Relaxed structures: Pnma Li3PO4(100) on Pnma Mg2SiO4(100)

1 cell of Li3PO4(100) on 1 of Mg2SiO4(100), with [001] along [001]; the film is strained by −2.0% and −2.8% in the plane and +1.9% along its normal. The learned potential PET-MAD placed the film on the substrate, for up to three pairs of terminations. DFT then relaxed up to 6 Å on each side of the interface, with the rest of the substrate held and the rest of the film rigid, and the same atoms of each slab alone.

The interface (24 Li, 16 Mg, 64 O, 8 P and 8 Si atoms), relaxed in r2SCAN+rVV10:
120
Lattice="4.7394 0 0 0 5.9408 0 0 0 53.76" pbc="T T F"
Mg 2.177 4.458 6.951
O 1.323 0.153 7.164
O 1.326 2.82 7.167
Si 1.975 1.486 7.839
O 3.564 1.486 7.997
O 3.467 4.456 8.343
Mg 4.703 0.046 8.827
Mg 4.704 2.926 8.827
O 1.268 1.485 9.358
O 1.115 4.456 9.742
Si 2.723 4.456 9.848
O 3.43 3.16 10.532
O 3.431 5.751 10.535
Mg 2.389 1.485 11.077
Mg 0.049 4.456 11.647
O 1.063 0.187 12.254
O 1.063 2.784 12.254
Si 0.347 1.485 12.957
O 3.471 1.485 12.981
O 3.686 4.456 13.359
Mg 2.37 0 13.908
Mg 2.37 2.97 13.908
O 1.053 1.485 14.457
O 1.268 4.456 14.834
Si 4.392 4.456 14.859
O 3.677 3.157 15.562
O 3.677 5.754 15.562
Mg 4.699 1.485 16.17
Mg 2.329 4.456 16.704
O 1.307 0.187 17.311
O 1.307 2.784 17.311
Si 2.022 1.485 18.014
O 3.638 1.485 18.039
O 3.423 4.456 18.416
Mg 0 0 18.965
Mg 0 2.97 18.965
O 1.316 1.485 19.515
O 1.101 4.456 19.892
Si 2.717 4.456 19.917
O 3.432 3.157 20.62
O 3.432 5.754 20.62
Mg 2.416 1.485 21.224
Mg 0.031 4.457 21.779
O 1.062 0.189 22.359
O 1.062 2.784 22.359
Si 0.356 1.486 23.053
O 3.485 1.486 23.117
O 3.658 4.457 23.516
Mg 2.354 3 24.036
Mg 2.354 5.914 24.036
O 1.1 1.487 24.549
O 1.23 4.457 24.906
Si 4.376 4.457 25.012
O 3.715 3.114 25.704
O 3.716 5.8 25.704
Mg 0.036 1.487 26.156
Li 2.952 3.185 27.392
Li 2.952 5.733 27.393
O 0.981 0.257 27.661
O 0.981 2.721 27.66
O 3.005 1.489 28.361
Li 0.621 4.459 28.45
P 1.462 1.489 28.456
O 3.479 4.459 28.732
O 0.968 1.489 29.904
Li 3.703 1.489 30.075
O 1.502 4.46 30.234
P 3.042 4.459 30.209
O 3.566 3.209 30.952
O 3.567 5.71 30.951
Li 0.764 2.983 31.07
Li 0.765 5.937 31.07
Li 3.131 2.984 32.836
Li 3.133 5.935 32.834
O 1.206 0.229 32.91
O 1.202 2.752 32.91
O 3.918 1.488 33.646
P 0.716 1.49 33.654
Li 1.228 4.461 33.806
O 3.187 4.459 34.079
O 1.21 1.49 35.108
Li 3.169 1.489 35.381
O 0.479 4.461 35.541
P 3.681 4.46 35.533
O 3.195 3.197 36.277
O 3.191 5.721 36.277
Li 1.264 0.014 36.353
Li 1.265 2.966 36.351
Li 3.634 2.987 38.139
Li 3.634 5.934 38.137
O 0.824 0.228 38.212
O 0.823 2.751 38.214
O 2.849 1.49 38.948
P 1.312 1.49 38.956
Li 0.8 4.461 39.109
O 3.579 4.46 39.383
O 0.818 1.489 40.411
Li 3.598 1.49 40.684
O 1.548 4.46 40.844
P 3.085 4.46 40.837
O 3.574 3.2 41.581
O 3.573 5.723 41.579
Li 0.762 0.014 41.656
Li 0.763 2.966 41.653
Li 3.137 2.996 43.44
Li 3.138 5.921 43.439
O 1.209 0.233 43.496
O 1.206 2.748 43.496
P 0.709 1.49 44.231
O 3.913 1.488 44.23
Li 1.222 4.46 44.385
O 3.202 4.458 44.672
O 1.204 1.491 45.694
Li 3.22 1.49 45.993
O 0.487 4.462 46.142
P 3.675 4.46 46.15
Li 1.331 2.989 46.793
Li 1.33 5.932 46.796
O 3.198 3.189 46.865
O 3.196 5.731 46.863

The strained slab of Pnma Li3PO4(100) alone (24 Li, 32 O and 8 P atoms), relaxed in r2SCAN+rVV10:
64
Lattice="4.7394 0 0 0 5.9408 0 0 0 33.6" pbc="T T F"
Li 3.72 0.02 7.225
O 0.838 0.226 7.168
O 0.837 2.764 7.168
Li 3.72 2.97 7.224
P 1.322 1.495 7.881
O 2.875 1.495 7.883
Li 0.884 4.465 8.03
O 3.585 4.465 8.335
O 0.856 1.495 9.361
Li 3.609 1.495 9.643
O 1.559 4.465 9.805
P 3.096 4.465 9.799
O 3.595 3.207 10.536
O 3.596 5.723 10.536
Li 0.79 0.034 10.597
Li 0.789 2.956 10.596
Li 3.152 0 12.389
Li 3.151 2.99 12.391
O 1.225 0.235 12.465
O 1.221 2.758 12.465
P 0.735 1.496 13.208
O 3.937 1.494 13.201
Li 1.247 4.467 13.361
O 3.206 4.465 13.634
O 1.229 1.496 14.663
Li 3.188 1.495 14.936
O 0.498 4.467 15.096
P 3.7 4.466 15.088
O 3.214 3.203 15.832
O 3.21 5.726 15.832
Li 1.284 0.02 15.908
Li 1.284 2.972 15.906
Li 3.654 2.992 17.694
Li 3.653 5.94 17.692
O 0.843 0.234 17.767
O 0.842 2.757 17.768
P 1.331 1.495 18.511
O 2.868 1.495 18.503
Li 0.819 4.467 18.664
O 3.599 4.466 18.938
O 0.837 1.495 19.966
Li 3.617 1.496 20.239
O 1.568 4.466 20.399
P 3.105 4.466 20.392
O 3.594 3.205 21.136
O 3.592 5.729 21.134
Li 0.782 0.019 21.211
Li 0.782 2.971 21.208
Li 3.156 3.002 22.995
Li 3.158 5.927 22.994
O 1.229 0.239 23.051
O 1.225 2.754 23.051
P 0.728 1.496 23.786
O 3.933 1.494 23.785
Li 1.241 4.466 23.94
O 3.221 4.464 24.227
O 1.223 1.497 25.248
Li 3.24 1.496 25.548
O 0.506 4.468 25.697
P 3.694 4.466 25.705
Li 1.35 2.995 26.348
O 3.217 3.195 26.42
O 3.215 5.737 26.418
Li 1.35 5.938 26.351
